Relaxed structures from a DFT study of MeCHO adsorbed on Ru(0001), with a full layer of H in fcc hollows

They can include metastable forms and reference structures, such as a clean host or a free molecule. Learned potentials proposed many of the starting structures, and made any amorphous part.

A slab (C2H20ORu64), relaxed in r2SCAN+rVV10 with the first 32 atoms held:
87
Lattice="10.788 0 0 -5.394 9.3427 0 0 0 28" pbc="T T F"
Ru 0 1.557 5
Ru 2.697 1.557 5
Ru 5.394 1.557 5
Ru 8.091 1.557 5
Ru -1.349 3.893 5
Ru 1.349 3.893 5
Ru 4.045 3.893 5
Ru 6.743 3.893 5
Ru -2.697 6.229 5
Ru 0 6.229 5
Ru 2.697 6.229 5
Ru 5.394 6.229 5
Ru -4.045 8.564 5
Ru -1.349 8.564 5
Ru 1.349 8.564 5
Ru 4.045 8.564 5
Ru 1.349 0.779 7.126
Ru 4.045 0.779 7.126
Ru 6.743 0.779 7.126
Ru 9.44 0.779 7.126
Ru 0 3.114 7.126
Ru 2.697 3.114 7.126
Ru 5.394 3.114 7.126
Ru 8.091 3.114 7.126
Ru -1.349 5.45 7.126
Ru 1.349 5.45 7.126
Ru 4.045 5.45 7.126
Ru 6.743 5.45 7.126
Ru -2.697 7.786 7.126
Ru 0 7.786 7.126
Ru 2.697 7.786 7.126
Ru 5.394 7.786 7.126
Ru 0.005 1.555 9.233
Ru 2.702 1.554 9.232
Ru 5.399 1.555 9.234
Ru 8.096 1.554 9.234
Ru -1.344 3.891 9.232
Ru 1.353 3.891 9.23
Ru 4.051 3.89 9.233
Ru 6.747 3.89 9.235
Ru -2.691 6.226 9.231
Ru 0.005 6.226 9.233
Ru 2.701 6.226 9.229
Ru 5.399 6.226 9.232
Ru -4.04 8.562 9.232
Ru -1.343 8.561 9.231
Ru 1.353 8.562 9.232
Ru 4.05 8.562 9.232
Ru 1.356 0.774 11.337
Ru 4.054 0.775 11.338
Ru 6.75 0.776 11.339
Ru 9.447 0.775 11.337
Ru 0.007 3.11 11.337
Ru 2.706 3.109 11.338
Ru 5.404 3.108 11.336
Ru 8.097 3.11 11.339
Ru -1.342 5.445 11.338
Ru 1.356 5.446 11.336
Ru 4.055 5.447 11.333
Ru 6.75 5.445 11.338
Ru -2.689 7.781 11.337
Ru 0.007 7.782 11.338
Ru 2.704 7.782 11.337
Ru 5.402 7.782 11.337
H -1.336 2.33 12.373
H 1.359 2.331 12.374
H 4.039 2.317 12.365
H 6.765 2.324 12.374
H -2.691 4.664 12.375
H 0.012 4.667 12.374
H 2.712 4.662 12.367
H 5.404 4.689 12.36
H -4.034 7.003 12.373
H -1.339 7.002 12.373
H 1.36 7 12.375
H 4.056 7.002 12.371
H -5.383 9.336 12.373
H -2.687 9.336 12.373
H 0.008 9.341 12.375
H 2.708 9.334 12.373
H 3.107 5.723 14.726
H 3.192 3.219 14.751
O 5.195 3.417 14.769
C 4.085 3.855 14.952
C 3.784 5.235 15.434
H 4.695 5.819 15.552
H 3.245 5.175 16.385

A slab (C2H20ORu64), relaxed in r2SCAN+rVV10 with the first 32 atoms held:
87
Lattice="10.788 0 0 -5.394 9.3427 0 0 0 28" pbc="T T F"
Ru 0 1.557 5
Ru 2.697 1.557 5
Ru 5.394 1.557 5
Ru 8.091 1.557 5
Ru -1.349 3.893 5
Ru 1.349 3.893 5
Ru 4.045 3.893 5
Ru 6.743 3.893 5
Ru -2.697 6.229 5
Ru 0 6.229 5
Ru 2.697 6.229 5
Ru 5.394 6.229 5
Ru -4.045 8.564 5
Ru -1.349 8.564 5
Ru 1.349 8.564 5
Ru 4.045 8.564 5
Ru 1.349 0.779 7.126
Ru 4.045 0.779 7.126
Ru 6.743 0.779 7.126
Ru 9.44 0.779 7.126
Ru 0 3.114 7.126
Ru 2.697 3.114 7.126
Ru 5.394 3.114 7.126
Ru 8.091 3.114 7.126
Ru -1.349 5.45 7.126
Ru 1.349 5.45 7.126
Ru 4.045 5.45 7.126
Ru 6.743 5.45 7.126
Ru -2.697 7.786 7.126
Ru 0 7.786 7.126
Ru 2.697 7.786 7.126
Ru 5.394 7.786 7.126
Ru 0.005 1.554 9.234
Ru 2.702 1.554 9.233
Ru 5.399 1.555 9.23
Ru 8.096 1.555 9.231
Ru -1.344 3.89 9.231
Ru 1.354 3.89 9.232
Ru 4.051 3.89 9.231
Ru 6.747 3.89 9.234
Ru -2.693 6.225 9.231
Ru 0.005 6.225 9.232
Ru 2.702 6.226 9.232
Ru 5.399 6.226 9.232
Ru -4.041 8.562 9.234
Ru -1.343 8.561 9.232
Ru 1.354 8.562 9.232
Ru 4.05 8.561 9.234
Ru 1.354 0.773 11.334
Ru 4.053 0.773 11.335
Ru 6.751 0.775 11.337
Ru 9.449 0.774 11.338
Ru 0.007 3.109 11.337
Ru 2.704 3.11 11.339
Ru 5.402 3.11 11.337
Ru 8.1 3.109 11.337
Ru -1.342 5.446 11.336
Ru 1.356 5.446 11.337
Ru 4.054 5.446 11.337
Ru 6.75 5.447 11.337
Ru -2.69 7.78 11.337
Ru 0.008 7.78 11.337
Ru 2.705 7.781 11.337
Ru 5.402 7.783 11.339
H -1.334 2.33 12.376
H 4.05 2.33 12.371
H 6.752 2.33 12.375
H 1.357 2.352 12.364
H -2.686 4.666 12.373
H 0.009 4.666 12.372
H 2.707 4.664 12.374
H 5.406 4.664 12.373
H -4.034 7.006 12.376
H -1.337 7.001 12.374
H 1.357 7.001 12.374
H 4.055 7 12.373
H -2.671 9.325 12.36
H 0.013 9.335 12.369
H 2.706 9.337 12.373
H 5.391 9.329 12.372
H 4.461 0.944 14.625
O 1.359 0.716 14.79
H 2.447 2.403 14.927
C 2.399 1.291 14.993
C 3.69 0.622 15.332
H -1.805 8.881 15.315
H 4.021 0.958 16.32

A slab (C2H20ORu64), relaxed in r2SCAN+rVV10 with the first 32 atoms held:
87
Lattice="10.788 0 0 -5.394 9.3427 0 0 0 28" pbc="T T F"
Ru 0 1.557 5
Ru 2.697 1.557 5
Ru 5.394 1.557 5
Ru 8.091 1.557 5
Ru -1.349 3.893 5
Ru 1.349 3.893 5
Ru 4.045 3.893 5
Ru 6.743 3.893 5
Ru -2.697 6.229 5
Ru 0 6.229 5
Ru 2.697 6.229 5
Ru 5.394 6.229 5
Ru -4.045 8.564 5
Ru -1.349 8.564 5
Ru 1.349 8.564 5
Ru 4.045 8.564 5
Ru 1.349 0.779 7.126
Ru 4.045 0.779 7.126
Ru 6.743 0.779 7.126
Ru 9.44 0.779 7.126
Ru 0 3.114 7.126
Ru 2.697 3.114 7.126
Ru 5.394 3.114 7.126
Ru 8.091 3.114 7.126
Ru -1.349 5.45 7.126
Ru 1.349 5.45 7.126
Ru 4.045 5.45 7.126
Ru 6.743 5.45 7.126
Ru -2.697 7.786 7.126
Ru 0 7.786 7.126
Ru 2.697 7.786 7.126
Ru 5.394 7.786 7.126
Ru 0.006 1.555 9.232
Ru 2.703 1.554 9.231
Ru 5.399 1.554 9.233
Ru 8.096 1.555 9.229
Ru -1.344 3.89 9.232
Ru 1.354 3.89 9.232
Ru 4.051 3.889 9.231
Ru 6.747 3.89 9.232
Ru -2.692 6.226 9.234
Ru 0.005 6.226 9.232
Ru 2.702 6.225 9.232
Ru 5.399 6.226 9.234
Ru -4.041 8.561 9.235
Ru -1.344 8.562 9.232
Ru 1.353 8.562 9.23
Ru 4.051 8.561 9.233
Ru 1.356 0.774 11.338
Ru 4.051 0.774 11.338
Ru 6.75 0.775 11.336
Ru 9.449 0.776 11.334
Ru 0.008 3.11 11.337
Ru 2.705 3.109 11.337
Ru 5.401 3.111 11.338
Ru 8.098 3.11 11.337
Ru -1.341 5.446 11.337
Ru 1.356 5.445 11.337
Ru 4.054 5.445 11.338
Ru 6.75 5.448 11.339
Ru -2.691 7.781 11.339
Ru 0.007 7.782 11.337
Ru 2.705 7.78 11.338
Ru 5.404 7.78 11.336
H 0.012 0.017 12.361
H -1.338 2.328 12.374
H 1.359 2.332 12.373
H 4.055 2.33 12.373
H 6.753 2.328 12.375
H -2.686 4.663 12.373
H 0.011 4.665 12.373
H 2.707 4.665 12.373
H 5.402 4.669 12.375
H -4.024 6.996 12.376
H -1.337 7.002 12.373
H 1.359 7.001 12.374
H 4.041 6.987 12.363
H -2.691 9.335 12.376
H 0.013 9.338 12.374
H 2.71 9.335 12.365
H 3.14 7.783 14.626
H 8.206 0.921 14.774
O 5.11 8.17 14.775
C 3.955 8.483 14.925
C 8.888 0.445 15.486
H 9.73 1.1 15.701
H 8.305 0.264 16.394

A slab (C2H20ORu64), relaxed in r2SCAN+rVV10 with the first 32 atoms held:
87
Lattice="10.788 0 0 -5.394 9.3427 0 0 0 28" pbc="T T F"
Ru 0 1.557 5
Ru 2.697 1.557 5
Ru 5.394 1.557 5
Ru 8.091 1.557 5
Ru -1.349 3.893 5
Ru 1.349 3.893 5
Ru 4.045 3.893 5
Ru 6.743 3.893 5
Ru -2.697 6.229 5
Ru 0 6.229 5
Ru 2.697 6.229 5
Ru 5.394 6.229 5
Ru -4.045 8.564 5
Ru -1.349 8.564 5
Ru 1.349 8.564 5
Ru 4.045 8.564 5
Ru 1.349 0.779 7.126
Ru 4.045 0.779 7.126
Ru 6.743 0.779 7.126
Ru 9.44 0.779 7.126
Ru 0 3.114 7.126
Ru 2.697 3.114 7.126
Ru 5.394 3.114 7.126
Ru 8.091 3.114 7.126
Ru -1.349 5.45 7.126
Ru 1.349 5.45 7.126
Ru 4.045 5.45 7.126
Ru 6.743 5.45 7.126
Ru -2.697 7.786 7.126
Ru 0 7.786 7.126
Ru 2.697 7.786 7.126
Ru 5.394 7.786 7.126
Ru 0 1.551 9.22
Ru 2.705 1.552 9.218
Ru 5.395 1.556 9.234
Ru 8.098 1.558 9.232
Ru 1.353 3.897 9.218
Ru 6.747 3.888 9.23
Ru -2.691 6.228 9.231
Ru 0.002 6.221 9.232
Ru 2.702 6.222 9.233
Ru 5.394 6.229 9.232
Ru -1.347 8.564 9.234
Ru 1.352 8.562 9.228
Ru 4.053 8.563 9.233
Ru -1.347 3.892 9.257
Ru 4.05 3.894 9.252
Ru -4.044 8.563 9.258
Ru 4.069 0.764 11.332
Ru 6.747 0.78 11.333
Ru 9.419 0.76 11.332
Ru 2.664 3.091 11.344
Ru 5.413 3.109 11.339
Ru 8.084 3.11 11.342
Ru 6.747 5.446 11.328
Ru -1.347 5.456 11.343
Ru 1.353 5.474 11.337
Ru 4.054 5.46 11.341
Ru -2.682 7.771 11.341
Ru 0 7.781 11.333
Ru 2.71 7.778 11.336
Ru 5.387 7.77 11.341
Ru 1.356 0.813 11.352
Ru 0.043 3.091 11.353
H 4.067 2.329 12.345
H 9.428 2.332 12.338
H 2.7 4.685 12.349
H 5.387 9.328 12.339
H 6.75 2.327 12.389
H -2.686 4.664 12.376
H 0.004 4.686 12.353
H 5.395 4.66 12.373
H -4.036 7.01 12.372
H -1.337 7.005 12.39
H 1.358 7 12.376
H 4.051 7.004 12.395
H -2.678 9.325 12.353
H 0.004 9.341 12.375
H 2.706 9.337 12.378
O 1.378 2.344 12.852
C 1.501 2.41 14.28
H 2.482 1.993 14.531
H 1.493 3.472 14.546
H 0.412 0.597 14.681
H -0.587 2.062 14.675
C 0.385 1.653 14.954
H 0.496 1.733 16.037

A slab (C2H20ORu64), relaxed in rev-vdW-DF2 with the first 32 atoms held:
87
Lattice="10.8452 0 0 -5.4226 9.3922 0 0 0 28.1484" pbc="T T F"
Ru 0 1.565 5.027
Ru 2.711 1.565 5.027
Ru 5.423 1.565 5.027
Ru 8.134 1.565 5.027
Ru -1.356 3.914 5.027
Ru 1.356 3.914 5.027
Ru 4.066 3.914 5.027
Ru 6.779 3.914 5.027
Ru -2.711 6.262 5.027
Ru 0 6.262 5.027
Ru 2.711 6.262 5.027
Ru 5.423 6.262 5.027
Ru -4.066 8.609 5.027
Ru -1.356 8.609 5.027
Ru 1.356 8.609 5.027
Ru 4.066 8.609 5.027
Ru 1.356 0.783 7.164
Ru 4.066 0.783 7.164
Ru 6.779 0.783 7.164
Ru 9.49 0.783 7.164
Ru 0 3.131 7.164
Ru 2.711 3.131 7.164
Ru 5.423 3.131 7.164
Ru 8.134 3.131 7.164
Ru -1.356 5.479 7.164
Ru 1.356 5.479 7.164
Ru 4.066 5.479 7.164
Ru 6.779 5.479 7.164
Ru -2.711 7.827 7.164
Ru 0 7.827 7.164
Ru 2.711 7.827 7.164
Ru 5.423 7.827 7.164
Ru 0.005 1.563 9.28
Ru 2.717 1.563 9.28
Ru 5.428 1.563 9.281
Ru 8.139 1.562 9.281
Ru -1.351 3.911 9.281
Ru 1.36 3.911 9.282
Ru 4.072 3.911 9.28
Ru 6.783 3.911 9.28
Ru -2.706 6.259 9.28
Ru 0.005 6.259 9.282
Ru 2.717 6.259 9.28
Ru 5.428 6.259 9.282
Ru -4.062 8.606 9.279
Ru -1.351 8.607 9.281
Ru 1.361 8.607 9.281
Ru 4.072 8.607 9.28
Ru 1.363 0.78 11.393
Ru 4.075 0.779 11.396
Ru 6.785 0.779 11.396
Ru 9.496 0.78 11.397
Ru 0.007 3.13 11.392
Ru 2.718 3.128 11.395
Ru 5.429 3.128 11.395
Ru 8.141 3.128 11.396
Ru -1.348 5.474 11.396
Ru 1.361 5.474 11.397
Ru 4.073 5.474 11.396
Ru 6.786 5.474 11.396
Ru -2.704 7.822 11.396
Ru 0.007 7.823 11.396
Ru 2.718 7.823 11.396
Ru 5.43 7.823 11.396
H 1.376 2.337 12.431
H 4.076 2.343 12.441
H 6.787 2.344 12.44
H 9.485 2.339 12.433
H -2.7 4.689 12.442
H 0.01 4.7 12.441
H 2.718 4.688 12.443
H 5.432 4.691 12.44
H -4.058 7.04 12.441
H -1.347 7.04 12.441
H 1.365 7.04 12.441
H 4.077 7.039 12.441
H -5.413 9.391 12.438
H -2.702 9.387 12.438
H 0.009 9.388 12.441
H 2.722 9.388 12.441
H 1.478 0.378 14.79
H 9.972 1.3 14.91
O 0.009 3.123 14.985
C 0.041 1.917 15.122
C 1.246 1.139 15.555
H 2.109 1.797 15.711
H 1.011 0.586 16.479

A slab (C2H20ORu64), relaxed in vdW-DF2 with the first 32 atoms held:
87
Lattice="11.1785 0 0 -5.5893 9.6809 0 0 0 29.0136" pbc="T T F"
Ru 0 1.613 5.181
Ru 2.795 1.613 5.181
Ru 5.589 1.613 5.181
Ru 8.384 1.613 5.181
Ru -1.398 4.034 5.181
Ru 1.398 4.034 5.181
Ru 4.191 4.034 5.181
Ru 6.987 4.034 5.181
Ru -2.795 6.455 5.181
Ru 0 6.455 5.181
Ru 2.795 6.455 5.181
Ru 5.589 6.455 5.181
Ru -4.191 8.874 5.181
Ru -1.398 8.874 5.181
Ru 1.398 8.874 5.181
Ru 4.191 8.874 5.181
Ru 1.398 0.807 7.384
Ru 4.191 0.807 7.384
Ru 6.987 0.807 7.384
Ru 9.782 0.807 7.384
Ru 0 3.227 7.384
Ru 2.795 3.227 7.384
Ru 5.589 3.227 7.384
Ru 8.384 3.227 7.384
Ru -1.398 5.647 7.384
Ru 1.398 5.647 7.384
Ru 4.191 5.647 7.384
Ru 6.987 5.647 7.384
Ru -2.795 8.068 7.384
Ru 0 8.068 7.384
Ru 2.795 8.068 7.384
Ru 5.589 8.068 7.384
Ru 0.005 1.61 9.566
Ru 2.801 1.611 9.566
Ru 5.595 1.61 9.566
Ru 8.389 1.61 9.566
Ru -1.392 4.031 9.566
Ru 1.403 4.031 9.567
Ru 4.197 4.031 9.565
Ru 6.992 4.031 9.565
Ru -2.789 6.451 9.566
Ru 0.005 6.451 9.567
Ru 2.8 6.451 9.566
Ru 5.595 6.451 9.567
Ru -4.187 8.87 9.564
Ru -1.392 8.871 9.566
Ru 1.403 8.871 9.566
Ru 4.198 8.871 9.565
Ru 1.404 0.803 11.743
Ru 4.199 0.803 11.747
Ru 6.993 0.803 11.747
Ru 9.787 0.804 11.747
Ru 0.006 3.226 11.741
Ru 2.801 3.224 11.747
Ru 5.595 3.224 11.747
Ru 8.39 3.225 11.747
Ru -1.39 5.642 11.748
Ru 1.403 5.642 11.748
Ru 4.197 5.643 11.747
Ru 6.994 5.643 11.747
Ru -2.788 8.063 11.747
Ru 0.007 8.064 11.747
Ru 2.801 8.064 11.747
Ru 5.596 8.064 11.747
H 0.005 0.002 12.769
H 1.414 2.41 12.758
H 4.198 2.416 12.77
H 6.992 2.417 12.768
H 9.775 2.408 12.761
H -2.787 4.835 12.771
H 0.006 4.847 12.767
H 2.799 4.835 12.771
H 5.596 4.837 12.769
H -4.186 7.258 12.77
H -1.392 7.258 12.768
H 1.404 7.258 12.769
H 4.199 7.257 12.769
H -2.789 9.678 12.769
H 0.006 9.679 12.77
H 2.803 9.679 12.77
H 1.352 0.382 15.229
O 0.034 3.22 15.399
H 10.259 1.445 15.557
C 0.031 2.021 15.611
C 1.256 1.203 15.948
H 2.154 1.818 15.938
H 1.124 0.743 16.933

A slab (C2H20ORu64), relaxed in rev-vdW-DF2 with the first 32 atoms held:
87
Lattice="10.8452 0 0 -5.4226 9.3922 0 0 0 28.1484" pbc="T T F"
Ru 0 1.565 5.027
Ru 2.711 1.565 5.027
Ru 5.423 1.565 5.027
Ru 8.134 1.565 5.027
Ru -1.356 3.914 5.027
Ru 1.356 3.914 5.027
Ru 4.066 3.914 5.027
Ru 6.779 3.914 5.027
Ru -2.711 6.262 5.027
Ru 0 6.262 5.027
Ru 2.711 6.262 5.027
Ru 5.423 6.262 5.027
Ru -4.066 8.609 5.027
Ru -1.356 8.609 5.027
Ru 1.356 8.609 5.027
Ru 4.066 8.609 5.027
Ru 1.356 0.783 7.164
Ru 4.066 0.783 7.164
Ru 6.779 0.783 7.164
Ru 9.49 0.783 7.164
Ru 0 3.131 7.164
Ru 2.711 3.131 7.164
Ru 5.423 3.131 7.164
Ru 8.134 3.131 7.164
Ru -1.356 5.479 7.164
Ru 1.356 5.479 7.164
Ru 4.066 5.479 7.164
Ru 6.779 5.479 7.164
Ru -2.711 7.827 7.164
Ru 0 7.827 7.164
Ru 2.711 7.827 7.164
Ru 5.423 7.827 7.164
Ru 0 1.559 9.268
Ru 2.719 1.561 9.267
Ru 5.424 1.564 9.282
Ru 8.141 1.566 9.28
Ru -1.353 3.912 9.306
Ru 1.361 3.917 9.267
Ru 4.071 3.913 9.302
Ru 6.782 3.909 9.278
Ru -2.705 6.26 9.279
Ru 0.003 6.255 9.28
Ru 2.717 6.256 9.281
Ru 5.423 6.261 9.28
Ru -4.065 8.61 9.307
Ru -1.354 8.609 9.282
Ru 1.359 8.607 9.277
Ru 4.075 8.608 9.281
Ru 1.361 0.814 11.408
Ru 4.089 0.769 11.39
Ru 6.782 0.784 11.392
Ru 9.47 0.765 11.389
Ru 0.04 3.11 11.408
Ru 2.681 3.108 11.399
Ru 5.441 3.125 11.398
Ru 8.127 3.126 11.401
Ru -1.354 5.485 11.403
Ru 1.36 5.502 11.394
Ru 4.075 5.488 11.4
Ru 6.783 5.475 11.388
Ru -2.697 7.814 11.4
Ru 0 7.823 11.392
Ru 2.723 7.821 11.395
Ru 5.416 7.814 11.4
H 4.09 2.34 12.415
H 9.475 2.342 12.408
H -2.701 4.689 12.444
H 0.004 4.716 12.422
H 2.715 4.714 12.418
H 5.423 4.686 12.44
H -4.059 7.047 12.439
H 1.365 7.039 12.442
H -2.691 9.375 12.423
H 0.004 9.39 12.442
H 2.719 9.387 12.444
H 5.413 9.377 12.412
H 6.785 2.339 12.457
H -1.345 7.043 12.457
H 4.071 7.042 12.461
O 1.386 2.358 12.916
C 1.51 2.43 14.351
H 2.453 1.919 14.612
H 1.606 3.499 14.606
H 0.225 0.736 14.764
H -0.612 2.315 14.765
C 0.319 1.797 15.036
H 0.45 1.866 16.126

A slab (C2H20ORu64), relaxed in vdW-DF2 with the first 32 atoms held:
87
Lattice="11.1785 0 0 -5.5893 9.6809 0 0 0 29.0136" pbc="T T F"
Ru 0 1.613 5.181
Ru 2.795 1.613 5.181
Ru 5.589 1.613 5.181
Ru 8.384 1.613 5.181
Ru -1.398 4.034 5.181
Ru 1.398 4.034 5.181
Ru 4.191 4.034 5.181
Ru 6.987 4.034 5.181
Ru -2.795 6.455 5.181
Ru 0 6.455 5.181
Ru 2.795 6.455 5.181
Ru 5.589 6.455 5.181
Ru -4.191 8.874 5.181
Ru -1.398 8.874 5.181
Ru 1.398 8.874 5.181
Ru 4.191 8.874 5.181
Ru 1.398 0.807 7.384
Ru 4.191 0.807 7.384
Ru 6.987 0.807 7.384
Ru 9.782 0.807 7.384
Ru 0 3.227 7.384
Ru 2.795 3.227 7.384
Ru 5.589 3.227 7.384
Ru 8.384 3.227 7.384
Ru -1.398 5.647 7.384
Ru 1.398 5.647 7.384
Ru 4.191 5.647 7.384
Ru 6.987 5.647 7.384
Ru -2.795 8.068 7.384
Ru 0 8.068 7.384
Ru 2.795 8.068 7.384
Ru 5.589 8.068 7.384
Ru 2.804 1.608 9.549
Ru 1.403 4.037 9.549
Ru 0.001 1.607 9.55
Ru 5.591 1.612 9.567
Ru 8.392 1.614 9.565
Ru -1.393 4.031 9.596
Ru 4.195 4.033 9.591
Ru 6.991 4.027 9.561
Ru 0.003 6.446 9.566
Ru 2.8 6.448 9.567
Ru -2.787 6.453 9.562
Ru 5.589 6.454 9.563
Ru -4.19 8.875 9.597
Ru -1.396 8.873 9.568
Ru 1.401 8.872 9.563
Ru 4.2 8.872 9.566
Ru 4.218 0.79 11.738
Ru 6.99 0.81 11.744
Ru 9.757 0.787 11.737
Ru 5.612 3.22 11.749
Ru 6.99 5.644 11.736
Ru 1.401 5.675 11.742
Ru -0.003 8.062 11.744
Ru 2.808 8.06 11.746
Ru 1.403 0.84 11.758
Ru 0.043 3.204 11.759
Ru 2.759 3.204 11.752
Ru 8.37 3.221 11.751
Ru -1.398 5.659 11.753
Ru 4.2 5.661 11.751
Ru -2.777 8.05 11.752
Ru 5.579 8.051 11.751
H 4.21 2.423 12.736
H 9.767 2.426 12.73
H -0.007 4.853 12.744
H 2.802 4.855 12.74
H -2.785 9.661 12.745
H 5.583 9.663 12.734
H 5.592 -0.001 12.772
H 6.99 2.411 12.794
H -2.786 4.835 12.769
H 5.586 4.831 12.767
H -4.186 7.266 12.766
H -1.388 7.261 12.794
H 1.404 7.257 12.773
H 4.192 7.26 12.797
H 2.8 9.677 12.775
O 1.425 2.432 13.313
C 1.543 2.508 14.77
H 2.5 2.046 15.031
H 1.58 3.571 15.026
H 0.343 0.748 15.189
H -0.575 2.267 15.183
C 0.376 1.806 15.457
H 0.498 1.884 16.541
